Relaxed point defects in Si10AlPC12 (P3)

Each is one defect in a periodic cell, named by the atoms that it adds and removes. Nearby atoms may have rearranged, and its site needn't be the most stable one. Unless it was free, the lattice is the bulk crystal's, which may come from another functional.

One C vacancy (Al4C47P4Si40, charge -4), loosely relaxed in r2SCAN:
95
Lattice="0 0 10.0718 10.6804 0 0 5.3402 9.2495 0" pbc="T T T"
C 2.675 1.534 1.824
C 8.007 1.539 1.822
C 5.342 6.162 1.817
C 10.685 6.168 1.822
C 10.68 3.08 1.923
C 2.674 4.624 1.888
C 8.008 4.622 1.887
C 5.343 9.243 1.888
C 10.683 9.248 1.889
C 5.338 3.08 1.955
C 8.013 7.702 1.956
C 13.353 7.709 1.956
Si 6.22 1.553 2.521
Si 11.549 1.561 2.532
Si 3.567 3.089 2.518
Si 8.931 3.089 2.532
Si 6.235 4.6 2.519
Si 11.562 4.592 2.531
Si 8.892 6.166 2.518
Si 14.22 6.171 2.52
Si 6.247 7.718 2.519
Si 11.586 7.709 2.522
Si 8.896 9.231 2.522
Si 14.245 9.236 2.519
C 3.566 0.003 4.414
C 8.904 0.012 4.416
C 0.904 1.523 4.399
C 6.234 1.533 4.413
C 3.546 3.075 4.417
C 8.883 3.077 4.398
C 6.225 4.633 4.412
C 11.575 4.642 4.398
C 3.572 6.162 4.412
C 8.912 6.155 4.415
C 6.223 7.693 4.411
C 11.564 7.709 4.414
Si 2.645 1.538 5.05
Si 8.024 1.561 5.046
Si 5.335 3.08 5.046
Si 10.696 6.145 5.045
Si 5.341 6.162 5.042
Si 8.014 7.699 5.045
Si 13.354 7.712 5.046
Si 10.683 9.248 5.047
Si 0.015 0.017 5.051
Si 8.023 4.601 5.05
Si 13.324 4.621 5.053
Si 10.672 3.081 5.369
C 5.342 0 6.928
C 2.681 1.529 6.903
C 8.005 1.532 6.898
C 2.686 4.633 6.924
C 7.997 4.635 6.92
C 5.34 6.161 6.905
C 10.684 6.184 6.898
C 5.344 9.219 6.922
C 5.339 3.08 6.957
C 8.016 7.702 6.957
C 13.354 7.709 6.957
Si 9.928 4.426 7.449
Si 1.77 0.038 7.538
Si 7.135 0.04 7.54
Si 4.411 1.526 7.545
Si 9.908 1.744 7.451
Si 7.172 3.071 7.537
Si 12.212 3.068 7.463
Si 4.43 4.645 7.542
Si 7.113 6.135 7.538
Si 12.433 6.131 7.536
Si 4.481 7.706 7.542
Si 9.822 7.679 7.543
C 1.762 0.134 9.439
C 7.098 0.126 9.438
C 4.352 1.453 9.442
C 7.255 3.032 9.438
C 4.437 4.753 9.441
C 9.76 4.776 9.447
C 7.015 6.083 9.44
C 12.355 6.076 9.439
C 4.576 7.653 9.44
C 9.918 7.665 9.44
C 9.677 1.432 9.45
C 1.932 3.033 9.455
P 8.036 1.528 10.035
P 2.667 1.567 10.039
Al 10.682 3.08 9.974
P 10.66 6.148 10.035
P 5.34 6.164 10.035
Si 10.669 0.013 10.068
Al 5.347 3.078 10.055
Si 2.667 4.601 10.068
Si 8.035 4.63 10.066
Al 8.011 7.71 10.055
Al 13.347 7.702 10.055
Si 10.683 9.248 10.07

One C vacancy (Al4C47P4Si40, charge +2), relaxed in r2SCAN:
95
Lattice="0 0 10.0718 10.6804 0 0 5.3402 9.2495 0" pbc="T T T"
Si 10.665 0.001 0.012
Al 5.348 3.098 0.001
Al 10.665 3.08 0.002
Si 2.684 4.639 0.013
Si 8.013 4.624 0.013
Al 8.021 7.692 0.002
Al 13.351 7.706 0
Si 10.691 9.231 0.013
C 2.671 1.539 1.812
C 8.013 1.539 1.821
C 5.342 6.164 1.82
C 10.682 6.165 1.821
C 5.339 0.003 1.893
C 2.67 4.62 1.893
C 8.012 4.623 1.891
C 5.346 9.248 1.893
C 5.338 3.079 1.963
C 10.685 3.08 1.964
C 8.009 7.71 1.963
C 13.352 7.706 1.96
Si 6.221 1.55 2.513
Si 11.553 1.549 2.497
Si 3.577 3.092 2.495
Si 8.914 3.09 2.514
Si 6.232 4.608 2.512
Si 11.568 4.609 2.513
Si 8.887 6.172 2.513
Si 14.227 6.177 2.512
Si 6.243 7.71 2.514
Si 11.588 7.713 2.512
Si 8.901 9.227 2.496
Si 14.238 9.229 2.513
C 3.564 0.003 4.427
C 8.903 0.009 4.412
C 0.894 1.534 4.43
C 6.245 1.535 4.41
C 3.555 3.082 4.427
C 8.894 3.077 4.413
C 6.232 4.632 4.411
C 11.571 4.637 4.411
C 3.57 6.158 4.41
C 8.911 6.161 4.41
C 6.219 7.698 4.411
C 11.56 7.703 4.411
Si 2.673 1.539 4.89
Si 5.357 0.001 5.021
Si 8.018 1.54 5.026
Si 5.356 3.08 5.023
Si 10.676 3.095 5.025
Si 8.013 4.625 5.025
Si 13.344 4.636 5.021
Si 5.34 6.159 5.026
Si 10.681 6.168 5.027
Si 8.004 7.694 5.022
Si 13.351 7.705 5.027
Si 5.335 9.233 5.023
C 0.007 0.007 6.915
C 8.015 1.54 6.898
C 5.327 3.084 6.941
C 10.689 3.068 6.944
C 2.681 4.613 6.912
C 8.017 4.627 6.917
C 5.342 6.164 6.897
C 10.682 6.165 6.898
C 8.024 7.719 6.94
C 13.353 7.701 6.948
C 10.671 9.245 6.911
Si 7.13 0.028 7.563
Si 4.536 1.525 7.594
Si 9.766 1.524 7.563
Si 7.156 3.066 7.563
Si 12.433 3.163 7.594
Si 4.454 4.655 7.561
Si 9.786 4.662 7.563
Si 7.093 6.142 7.563
Si 12.434 6.159 7.563
Si 4.471 7.681 7.562
Si 9.82 7.69 7.561
Si 7.07 9.182 7.593
C 1.765 0.139 9.438
C 7.101 0.132 9.443
C 4.339 1.454 9.437
C 9.683 1.455 9.443
C 1.913 3.028 9.438
C 7.247 3.034 9.444
C 4.434 4.759 9.441
C 9.773 4.755 9.444
C 7.018 6.081 9.444
C 12.358 6.078 9.444
C 4.579 7.659 9.443
C 9.921 7.655 9.442
P 2.67 1.541 10.048
P 8.007 1.541 10.053
P 5.344 6.169 10.052
P 10.683 6.162 10.054

One C vacancy (Al4C47P4Si40, charge -2), loosely relaxed in r2SCAN:
95
Lattice="0 0 10.0718 10.6804 0 0 5.3402 9.2495 0" pbc="T T T"
Si 8.014 4.624 0.009
C 2.672 1.54 1.815
C 8.013 1.54 1.816
C 5.342 6.164 1.817
C 10.682 6.163 1.816
C 0.014 0.007 1.888
C 5.328 0.006 1.886
C 2.672 4.608 1.888
C 8.013 4.623 1.886
C 5.327 3.076 1.957
C 10.694 3.071 1.957
C 8.013 7.721 1.956
C 13.351 7.707 1.951
Si 6.209 1.55 2.518
Si 8.924 3.088 2.513
Si 6.226 4.601 2.512
Si 11.574 4.599 2.52
Si 8.884 6.181 2.512
Si 14.223 6.169 2.511
Si 6.25 7.72 2.52
Si 11.583 7.72 2.509
Si 14.247 9.23 2.51
Si 3.545 0.004 2.579
Si 0.906 1.55 2.581
Si 3.562 3.066 2.58
C 8.894 0.007 4.402
C 6.235 1.535 4.415
C 8.884 3.077 4.404
C 6.237 4.64 4.402
C 11.575 4.629 4.414
C 3.574 6.168 4.403
C 8.914 6.151 4.402
C 6.225 7.707 4.415
C 11.566 7.695 4.4
C 3.555 0.017 4.482
C 0.919 1.536 4.487
C 3.546 3.067 4.484
Si 10.681 0.015 5.039
Si 8.008 1.539 5.025
Si 5.329 3.091 5.045
Si 10.681 3.066 5.045
Si 2.686 4.62 5.04
Si 8.013 4.622 5.029
Si 5.345 6.17 5.025
Si 10.685 6.158 5.024
Si 8.026 7.711 5.045
Si 13.352 7.707 5.032
Si 10.67 9.239 5.038
Si 2.68 1.54 5.642
C 8.008 1.54 6.897
C 10.618 3.111 6.95
C 8.012 4.621 6.917
C 13.36 4.694 6.919
C 5.345 6.168 6.896
C 10.685 6.161 6.895
C 10.737 9.205 6.918
C 15.961 9.219 6.918
C 5.397 3.125 6.952
C 8.021 7.632 6.952
C 13.352 7.708 6.951
Si 1.782 0.016 7.392
Si 4.432 1.528 7.383
Si 1.802 3.073 7.392
Si 7.134 0.016 7.549
Si 9.769 1.525 7.539
Si 7.158 3.08 7.548
Si 4.453 4.652 7.54
Si 9.78 4.656 7.547
Si 7.102 6.132 7.55
Si 12.439 6.165 7.55
Si 4.466 7.687 7.548
Si 9.818 7.691 7.54
C 1.768 0.144 9.372
C 7.103 0.132 9.442
C 4.329 1.454 9.366
C 9.686 1.455 9.436
C 1.917 3.022 9.371
C 7.25 3.034 9.443
C 4.433 4.757 9.436
C 9.772 4.757 9.443
C 7.017 6.078 9.445
C 12.356 6.082 9.444
C 4.578 7.656 9.443
C 9.919 7.657 9.436
P 2.67 1.54 10.001
P 8.012 1.541 10.044
Al 5.325 3.066 10.044
Al 10.701 3.075 10.045
P 5.34 6.163 10.045
P 10.679 6.167 10.044
Al 8.007 7.726 10.045
Si 0.019 0.005 10.058
Si 5.327 0.011 10.056
Si 2.67 4.606 10.058
Al 13.351 7.707 10.064

One C vacancy (Al4C47P4Si40, charge -3, atomic moments summing to 0.4 μB), loosely relaxed in r2SCAN:
95
Lattice="0 0 10.0718 10.6804 0 0 5.3402 9.2495 0" pbc="T T T"
Si 8.014 4.623 0.006
C 2.674 1.539 1.814
C 8.013 1.539 1.819
C 5.342 6.164 1.817
C 10.681 6.164 1.817
C 0.007 0.001 1.888
C 5.339 0.001 1.887
C 2.67 4.619 1.886
C 8.012 4.622 1.887
C 5.337 3.079 1.952
C 10.686 3.079 1.953
C 8.011 7.711 1.95
C 13.351 7.707 1.955
Si 6.208 1.55 2.517
Si 8.923 3.087 2.518
Si 6.225 4.6 2.518
Si 11.574 4.598 2.517
Si 8.884 6.18 2.516
Si 14.224 6.17 2.517
Si 6.251 7.721 2.517
Si 11.582 7.719 2.518
Si 14.247 9.232 2.518
Si 0.895 1.551 2.559
Si 3.567 3.077 2.558
Si 8.892 9.242 2.557
C 8.894 0.008 4.41
C 0.895 1.536 4.439
C 6.233 1.534 4.417
C 3.554 3.087 4.44
C 8.884 3.077 4.41
C 6.236 4.639 4.409
C 11.576 4.628 4.415
C 8.913 6.149 4.407
C 3.573 6.172 4.408
C 6.226 7.707 4.416
C 11.567 7.695 4.41
C 8.904 9.248 4.439
Si 10.688 0.021 5.042
Si 8.004 1.539 5.032
Si 10.688 3.06 5.047
Si 2.689 4.613 5.041
Si 8.011 4.621 5.035
Si 5.345 6.172 5.03
Si 10.686 6.157 5.029
Si 8.029 7.718 5.047
Si 13.351 7.708 5.042
Si 10.659 9.242 5.046
Si 5.317 3.086 5.051
Si 2.673 1.535 5.546
C 8.008 1.54 6.903
C 8.01 4.618 6.923
C 13.359 4.674 6.921
C 5.344 6.171 6.899
C 10.684 6.158 6.899
C 10.713 9.22 6.926
C 15.987 9.231 6.921
C 5.374 3.109 6.958
C 10.642 3.102 6.953
C 8.019 7.65 6.955
C 13.352 7.71 6.958
Si 1.837 0.095 7.402
Si 4.325 1.526 7.409
Si 1.857 2.997 7.404
Si 7.117 0.019 7.549
Si 9.78 1.525 7.539
Si 7.141 3.075 7.547
Si 4.45 4.645 7.539
Si 9.789 4.644 7.544
Si 7.105 6.142 7.546
Si 12.444 6.155 7.547
Si 4.476 7.701 7.546
Si 9.814 7.696 7.539
C 1.765 0.134 9.394
C 7.107 0.131 9.443
C 4.344 1.456 9.399
C 9.689 1.456 9.437
C 1.91 3.033 9.396
C 7.252 3.033 9.442
C 4.432 4.756 9.438
C 9.771 4.758 9.44
C 7.016 6.075 9.442
C 12.357 6.086 9.442
C 4.578 7.658 9.442
C 9.919 7.659 9.438
P 2.671 1.541 10.008
P 8.015 1.54 10.044
Al 5.328 3.063 10.046
Al 10.704 3.079 10.046
P 5.339 6.163 10.042
P 10.681 6.169 10.042
Al 8.002 7.726 10.043
Si 0.025 0.002 10.061
Si 5.331 0.017 10.062
Si 2.664 4.607 10.061
Al 13.353 7.707 10.065

One C vacancy (Al4C47P4Si40, charge +1, atomic moments summing to 0.5 μB), relaxed in r2SCAN:
95
Lattice="0 0 10.0718 10.6804 0 0 5.3402 9.2495 0" pbc="T T T"
Si 10.663 0.001 0.026
Al 10.663 3.077 0.014
Si 2.675 4.63 0.01
Si 8.01 4.624 0.011
C 2.684 1.539 1.817
C 8.013 1.539 1.82
C 5.343 6.164 1.82
C 10.684 6.163 1.818
C 0.008 0.004 1.91
C 5.34 0.004 1.875
C 5.342 3.079 1.946
C 2.672 4.62 1.891
C 8.018 4.623 1.89
C 10.691 3.073 1.98
C 8.012 7.709 1.961
C 13.357 7.706 1.958
Si 0.897 1.549 2.53
Si 6.22 1.55 2.505
Si 3.584 3.091 2.501
Si 8.917 3.089 2.519
Si 6.236 4.606 2.505
Si 11.573 4.607 2.519
Si 8.889 6.176 2.514
Si 14.229 6.174 2.514
Si 6.247 7.713 2.519
Si 11.591 7.714 2.503
Si 8.907 9.228 2.501
Si 14.241 9.23 2.519
C 8.91 0.011 4.415
C 6.248 1.536 4.404
C 3.576 3.092 4.413
C 8.899 3.076 4.416
C 6.245 4.64 4.402
C 11.575 4.634 4.415
C 3.575 6.153 4.414
C 8.916 6.167 4.413
C 6.224 7.702 4.416
C 11.574 7.697 4.4
C 8.926 9.245 4.413
C 0.946 1.536 4.473
Si 2.762 1.541 5.008
Si 8.018 1.54 5.028
Si 5.368 3.093 5.02
Si 10.686 3.088 5.04
Si 2.671 4.622 5.028
Si 8.021 4.631 5.028
Si 5.345 6.162 5.028
Si 10.686 6.168 5.026
Si 8.011 7.71 5.03
Si 13.36 7.7 5.03
Si 5.346 9.243 5.039
Si 10.71 9.238 5.016
C 10.649 -0.001 6.925
C 8.001 1.541 6.897
C 5.359 3.105 6.931
C 2.665 4.565 6.918
C 8.012 4.645 6.918
C 5.334 6.165 6.898
C 10.675 6.165 6.897
C 13.35 7.684 6.95
C 8.009 7.766 6.948
C 10.701 9.227 6.9
C 10.647 3.08 6.953
Si 4.49 1.528 7.468
Si 1.696 0.035 7.601
Si 7.126 0.017 7.556
Si 9.745 1.525 7.562
Si 7.152 3.079 7.557
Si 12.399 3.061 7.598
Si 4.449 4.643 7.554
Si 9.778 4.663 7.561
Si 12.427 6.132 7.559
Si 7.087 6.169 7.561
Si 4.462 7.682 7.562
Si 9.815 7.702 7.552
C 7.098 0.131 9.439
C 4.317 1.452 9.38
C 9.678 1.454 9.448
C 7.245 3.035 9.441
C 4.428 4.757 9.438
C 9.769 4.753 9.446
C 7.013 6.082 9.444
C 12.353 6.075 9.443
C 4.574 7.659 9.448
C 9.915 7.655 9.436
C 1.75 0.132 9.463
C 1.898 3.027 9.456
P 2.665 1.538 10.047
Al 5.335 3.081 10.047
P 10.678 6.161 10.049
P 8.003 1.541 10.05
P 5.338 6.167 10.05
Al 8.013 7.698 10.07
Al 13.346 7.704 10.068
Si 10.677 9.244 10.057

One Al vacancy (Al3C48P4Si40, charge -3), relaxed in r2SCAN:
95
Lattice="0 0 10.0718 10.6804 0 0 5.3402 9.2495 0" pbc="T T T"
Si 10.683 9.248 0.01
C 2.672 1.541 1.816
C 8.012 1.537 1.816
C 5.341 6.164 1.825
C 10.68 6.162 1.816
C 2.67 4.624 1.89
C 8.012 4.621 1.89
C 5.342 9.248 1.89
C 10.681 9.248 1.899
C 5.339 3.082 1.961
C 10.681 3.081 2.015
C 8.011 7.704 1.962
C 13.351 7.707 1.962
Si 6.225 1.55 2.508
Si 11.536 1.589 2.479
Si 3.565 3.089 2.507
Si 8.96 3.086 2.478
Si 6.239 4.604 2.509
Si 11.546 4.567 2.48
Si 8.892 6.166 2.507
Si 14.22 6.168 2.509
Si 6.242 7.723 2.509
Si 11.58 7.706 2.507
Si 8.895 9.237 2.507
Si 14.244 9.239 2.506
C 3.561 0.005 4.411
C 8.901 0.011 4.412
C 0.906 1.522 4.409
C 6.236 1.535 4.412
C 3.548 3.076 4.413
C 8.875 3.077 4.409
C 6.228 4.634 4.412
C 11.578 4.646 4.409
C 3.571 6.162 4.413
C 8.911 6.157 4.413
C 6.221 7.699 4.413
C 11.562 7.703 4.411
Si 0.008 0.007 5.038
Si 2.661 1.535 5.035
Si 8.013 1.55 5.035
Si 5.336 3.082 5.041
Si 10.68 3.081 5.021
Si 8.014 4.613 5.038
Si 13.341 4.626 5.038
Si 5.341 6.164 5.037
Si 10.689 6.157 5.036
Si 8.012 7.701 5.041
Si 13.353 7.71 5.041
Si 10.681 9.247 5.035
C 0.005 0 6.919
C 2.669 1.535 6.895
C 8.008 1.542 6.896
C 10.681 3.081 6.937
C 8.012 4.618 6.918
C 13.347 4.626 6.918
C 5.341 6.165 6.906
C 10.685 6.166 6.896
C 10.682 9.246 6.921
C 5.337 3.082 6.957
C 8.012 7.701 6.956
C 13.355 7.709 6.956
Si 1.777 0.028 7.561
Si 7.125 0.03 7.571
Si 4.423 1.524 7.569
Si 9.777 1.54 7.602
Si 1.788 3.068 7.601
Si 7.152 3.07 7.56
Si 4.436 4.646 7.57
Si 9.801 4.635 7.602
Si 7.11 6.138 7.57
Si 12.438 6.145 7.561
Si 4.48 7.707 7.57
Si 9.819 7.687 7.57
C 1.767 0.13 9.443
C 9.629 1.344 9.396
C 2.037 3.037 9.393
C 7.247 3.029 9.443
C 9.707 4.866 9.394
C 12.355 6.086 9.444
C 7.081 0.127 9.453
C 4.363 1.439 9.454
C 4.431 4.765 9.455
C 7.011 6.074 9.455
C 4.587 7.654 9.455
C 9.925 7.68 9.454
P 8.055 1.531 10.024
P 2.658 1.579 10.024
P 10.654 6.134 10.024
P 5.341 6.165 10.043
Si 10.671 0.043 10.068
Al 5.338 3.079 10.059
Si 8.059 4.612 10.068
Si 13.321 4.591 10.068
Al 8.014 7.703 10.06
Al 13.35 7.711 10.06

One Al vacancy (Al3C48P4Si40, charge -2, atomic moments summing to 0.5 μB), loosely relaxed in r2SCAN:
95
Lattice="0 0 10.0718 10.6804 0 0 5.3402 9.2495 0" pbc="T T T"
Si 10.683 9.248 0.003
C 2.68 1.537 1.812
C 8.007 1.532 1.811
C 5.341 6.164 1.819
C 10.679 6.171 1.811
C 2.678 4.627 1.885
C 8.005 4.627 1.885
C 5.341 9.24 1.885
C 10.681 9.247 1.893
C 5.34 3.081 1.956
C 8.011 7.705 1.956
C 13.351 7.707 1.956
C 10.681 3.081 2.075
Si 0.89 1.531 2.483
Si 6.217 1.548 2.507
Si 3.572 3.089 2.506
Si 8.892 3.086 2.483
Si 6.23 4.605 2.508
Si 11.58 4.627 2.483
Si 8.888 6.172 2.506
Si 14.227 6.174 2.509
Si 6.245 7.713 2.509
Si 11.584 7.714 2.508
Si 8.9 9.231 2.508
Si 14.241 9.232 2.506
C 3.56 0.008 4.41
C 8.901 0.008 4.409
C 0.899 1.538 4.402
C 6.239 1.536 4.409
C 3.55 3.076 4.409
C 8.894 3.075 4.402
C 6.231 4.633 4.41
C 11.569 4.631 4.402
C 3.57 6.159 4.411
C 8.91 6.159 4.409
C 6.22 7.701 4.411
C 11.561 7.701 4.41
Si 0.002 0.004 5.037
Si 2.668 1.54 5.035
Si 8.014 1.541 5.035
Si 5.339 3.082 5.041
Si 8.015 4.62 5.036
Si 13.347 4.622 5.037
Si 5.342 6.164 5.036
Si 10.682 6.16 5.035
Si 8.011 7.704 5.041
Si 13.352 7.707 5.041
Si 10.681 9.248 5.035
Si 10.68 3.081 5.054
C 0.005 0.006 6.919
C 2.665 1.54 6.897
C 8.015 1.544 6.897
C 8.017 4.615 6.918
C 13.343 4.622 6.919
C 5.341 6.164 6.903
C 10.684 6.16 6.897
C 10.682 9.248 6.918
C 5.337 3.082 6.954
C 10.681 3.081 6.954
C 8.013 7.702 6.954
C 13.354 7.709 6.954
Si 1.778 0.027 7.56
Si 7.124 0.03 7.566
Si 4.424 1.524 7.566
Si 9.778 1.541 7.612
Si 1.786 3.068 7.61
Si 7.149 3.069 7.56
Si 4.438 4.647 7.566
Si 9.801 4.634 7.611
Si 7.108 6.139 7.565
Si 12.439 6.146 7.56
Si 4.48 7.706 7.565
Si 9.819 7.689 7.565
C 1.767 0.13 9.443
C 7.083 0.128 9.45
C 4.359 1.44 9.45
C 9.638 1.363 9.42
C 2.01 3.037 9.422
C 7.247 3.03 9.443
C 9.717 4.847 9.417
C 12.355 6.085 9.444
C 9.925 7.677 9.45
C 4.431 4.764 9.45
C 7.011 6.074 9.451
C 4.587 7.654 9.451
P 8.046 1.532 10.021
P 2.66 1.574 10.023
P 10.657 6.139 10.021
P 5.341 6.165 10.037
Si 10.672 0.035 10.063
Al 5.336 3.079 10.053
Si 8.05 4.615 10.062
Si 13.327 4.597 10.064
Al 8.015 7.702 10.054
Al 13.351 7.712 10.054

One Si vacancy (Al4C48P4Si39, charge -4), relaxed in r2SCAN:
95
Lattice="0 0 10.0718 10.6804 0 0 5.3402 9.2495 0" pbc="T T T"
Si 5.343 -0.001 0.013
Al 5.35 3.081 0.001
Si 2.681 4.616 0.021
Si 8.017 4.637 0.02
Al 8.007 7.715 0.001
Al 13.345 7.7 0.001
Si 16.012 9.246 0.021
C 2.682 1.538 1.814
C 8.005 1.531 1.814
C 5.34 6.164 1.82
C 10.676 6.175 1.814
C 5.34 0 1.894
C 10.68 3.082 1.907
C 2.685 4.62 1.881
C 8.007 4.637 1.881
C 16.012 9.238 1.882
C 5.347 3.081 1.964
C 8.006 7.712 1.963
C 13.346 7.702 1.963
Si 6.226 1.552 2.54
Si 3.569 3.089 2.522
Si 6.241 4.604 2.536
Si 8.888 6.172 2.522
Si 14.217 6.166 2.536
Si 6.239 7.725 2.536
Si 11.58 7.706 2.539
Si 8.892 9.238 2.539
Si 14.242 9.235 2.523
Si 11.546 1.561 2.558
Si 8.927 3.093 2.558
Si 11.565 4.593 2.557
C 0.994 1.371 4.324
C 8.701 3.078 4.325
C 11.663 4.8 4.323
C 8.9 0.007 4.414
C 6.217 1.518 4.43
C 3.551 3.076 4.413
C 6.207 4.65 4.425
C 3.592 6.17 4.425
C 8.91 6.162 4.413
C 6.218 7.673 4.426
C 11.558 7.734 4.43
C 8.926 9.245 4.43
Si 0.029 0.045 5
Si 5.34 -0.001 5.034
Si 2.618 1.538 5.002
Si 8.037 1.588 5.003
Si 5.339 3.082 5.024
Si 8.036 4.576 5.002
Si 13.294 4.625 5.001
Si 10.708 6.123 5.002
Si 5.34 6.165 5.027
Si 8.012 7.703 5.024
Si 13.353 7.708 5.024
C 10.678 0.001 6.916
C 2.671 1.543 6.895
C 8.014 1.539 6.895
C 2.669 4.619 6.917
C 8.016 4.625 6.917
C 5.341 6.165 6.902
C 10.678 6.163 6.895
C 10.681 9.248 6.927
C 5.343 3.082 6.954
C 8.01 7.709 6.954
C 13.35 7.705 6.953
C 10.681 3.082 7.248
Si 1.772 0.037 7.543
Si 7.124 0.03 7.545
Si 4.422 1.526 7.544
Si 9.792 1.561 7.548
Si 7.161 3.071 7.542
Si 12.443 3.069 7.55
Si 4.439 4.649 7.542
Si 9.812 4.614 7.549
Si 7.106 6.143 7.542
Si 12.433 6.137 7.543
Si 4.479 7.704 7.542
Si 9.819 7.688 7.545
C 1.76 0.14 9.443
C 7.094 0.121 9.438
C 4.36 1.454 9.44
C 7.258 3.032 9.443
C 4.441 4.755 9.438
C 7.013 6.088 9.438
C 12.351 6.075 9.444
C 4.573 7.653 9.437
C 9.913 7.671 9.439
C 9.661 1.408 9.459
C 1.964 3.035 9.46
C 9.745 4.804 9.459
Al 10.682 3.082 9.976
P 5.34 6.167 10.045
P 8.016 1.522 10.061
P 2.684 1.554 10.062
P 10.663 6.172 10.062

One Si vacancy (Al4C48P4Si39, charge -3, atomic moments summing to 0.5 μB), relaxed in r2SCAN:
95
Lattice="0 0 10.0718 10.6804 0 0 5.3402 9.2495 0" pbc="T T T"
Al 5.351 3.083 -0.001
Si 2.682 4.617 0.02
Si 8.016 4.633 0.018
Si 10.683 9.246 0.011
Si 16.01 9.243 0.013
C 2.682 1.539 1.814
C 8.005 1.53 1.814
C 5.342 6.166 1.821
C 10.678 6.172 1.815
C 10.676 3.087 1.911
C 2.685 4.62 1.883
C 8.009 4.634 1.881
C 5.335 9.239 1.882
C 10.68 9.248 1.894
C 5.35 3.082 1.964
C 8.009 7.712 1.96
C 13.347 7.701 1.963
Si 6.225 1.551 2.537
Si 11.544 1.569 2.497
Si 3.577 3.094 2.517
Si 6.243 4.606 2.533
Si 11.571 4.596 2.55
Si 8.888 6.169 2.518
Si 14.22 6.167 2.533
Si 6.243 7.722 2.524
Si 11.58 7.705 2.533
Si 8.897 9.235 2.526
Si 14.236 9.234 2.518
Si 8.918 3.089 2.557
C 1.006 1.361 4.316
C 8.711 3.068 4.329
C 11.667 4.78 4.329
C 3.566 0.005 4.421
C 8.89 0.01 4.412
C 6.212 1.517 4.429
C 3.557 3.086 4.412
C 6.216 4.661 4.423
C 3.59 6.174 4.424
C 8.908 6.162 4.41
C 6.22 7.7 4.419
C 11.548 7.723 4.425
Si 5.334 0 5.037
Si 10.665 0.02 5.033
Si 2.668 1.56 5.031
Si 8.026 1.586 5.01
Si 5.347 3.088 5.028
Si 8.041 4.574 5.007
Si 13.306 4.63 5.012
Si 10.7 6.117 5.01
Si 5.338 6.173 5.032
Si 8.014 7.702 5.03
Si 13.343 7.707 5.028
C 10.676 0.004 6.923
C 2.67 1.546 6.902
C 8.011 1.541 6.898
C 2.669 4.624 6.92
C 8.016 4.621 6.918
C 5.341 6.169 6.904
C 10.68 6.159 6.896
C 10.677 9.247 6.927
C 5.342 3.084 6.954
C 8.01 7.707 6.952
C 13.348 7.706 6.953
C 10.684 3.076 7.24
Si 1.774 0.033 7.546
Si 7.122 0.031 7.547
Si 7.158 3.071 7.547
Si 4.44 4.649 7.545
Si 9.811 4.611 7.549
Si 7.108 6.14 7.544
Si 12.433 6.14 7.548
Si 4.474 7.701 7.548
Si 9.819 7.685 7.547
Si 4.428 1.528 7.551
Si 9.785 1.564 7.556
Si 12.444 3.075 7.557
C 1.759 0.14 9.442
C 7.092 0.122 9.439
C 4.361 1.454 9.443
C 7.257 3.03 9.445
C 4.44 4.758 9.439
C 7.015 6.087 9.438
C 12.353 6.075 9.446
C 4.573 7.65 9.441
C 9.915 7.667 9.44
C 9.66 1.409 9.463
C 1.963 3.034 9.464
C 9.746 4.801 9.458
Al 10.679 3.083 9.967
P 5.343 6.164 10.045
P 8.013 1.522 10.061
P 2.686 1.553 10.054
P 10.666 6.168 10.06
Al 8.009 7.712 10.067
Al 13.344 7.701 10.071

One P vacancy (Al4C48P3Si40, charge -5), relaxed in r2SCAN:
95
Lattice="0 0 10.0718 10.6804 0 0 5.3402 9.2495 0" pbc="T T T"
Si 8.014 4.626 0.005
Al 13.354 7.708 0.015
C 8.012 1.542 1.815
C 5.342 6.166 1.816
C 10.682 6.165 1.817
C -0.001 0.001 1.886
C 2.674 4.628 1.884
C 8.01 4.625 1.895
C 10.685 9.247 1.886
C 5.333 3.089 1.967
C 10.679 3.074 1.966
C 8.019 7.709 1.966
C 13.352 7.708 1.977
C 2.672 1.54 2.096
Si 3.535 0.037 2.512
Si 0.938 1.546 2.513
Si 6.2 1.551 2.499
Si 3.538 3.041 2.513
Si 8.924 3.089 2.504
Si 6.222 4.601 2.504
Si 11.58 4.593 2.498
Si 8.884 6.185 2.504
Si 14.222 6.166 2.502
Si 6.253 7.73 2.5
Si 11.579 7.723 2.503
Si 14.252 9.235 2.503
C 8.887 0.014 4.404
C 6.231 1.537 4.409
C 11.541 1.535 4.44
C 3.566 3.113 4.44
C 8.876 3.079 4.407
C 6.235 4.647 4.407
C 11.575 4.628 4.408
C 8.917 6.15 4.407
C 3.579 6.173 4.403
C 6.224 7.709 4.41
C 11.566 7.689 4.404
C 8.922 9.225 4.439
Si 10.671 0.012 5.043
Si 2.671 1.539 5.022
Si 7.998 1.542 5.035
Si 5.329 3.097 5.048
Si 10.672 3.067 5.047
Si 2.686 4.63 5.042
Si 8.01 4.626 5.038
Si 5.347 6.177 5.036
Si 10.688 6.154 5.034
Si 8.027 7.709 5.049
Si 13.352 7.708 5.035
Si 10.677 9.234 5.043
C 2.67 1.541 6.883
C 8.002 1.545 6.905
C 5.343 3.1 6.932
C 10.667 3.077 6.931
C 8.013 4.624 6.926
C 13.359 4.647 6.898
C 5.347 6.171 6.904
C 10.685 6.158 6.903
C 8.023 7.693 6.933
C 13.352 7.708 6.945
C 10.695 9.231 6.9
C 15.999 9.245 6.9
Si 1.773 0.026 7.612
Si 7.113 0.022 7.574
Si 4.433 1.519 7.61
Si 9.781 1.524 7.556
Si 1.811 3.078 7.612
Si 7.122 3.072 7.575
Si 4.441 4.643 7.557
Si 9.803 4.632 7.574
Si 12.448 6.147 7.574
Si 7.111 6.167 7.574
Si 4.477 7.702 7.574
Si 9.812 7.705 7.556
C 4.566 1.457 9.35
C 9.691 1.454 9.441
C 12.482 3.223 9.351
C 4.426 4.759 9.442
C 9.921 7.662 9.441
C 6.997 9.197 9.351
C 7.16 0.099 9.457
C 7.261 3.049 9.454
C 9.758 4.764 9.453
C 7.022 6.061 9.454
C 12.358 6.151 9.456
C 4.524 7.628 9.456
Si 5.334 0.054 10.037
P 8.02 1.538 10.029
Si 13.31 4.591 10.035
P 5.332 6.161 10.028
P 10.683 6.179 10.029
Al 7.997 7.786 10.05
Si 5.398 9.232 10.036
Al 5.278 3.031 10.051
Al 10.761 3.055 10.051
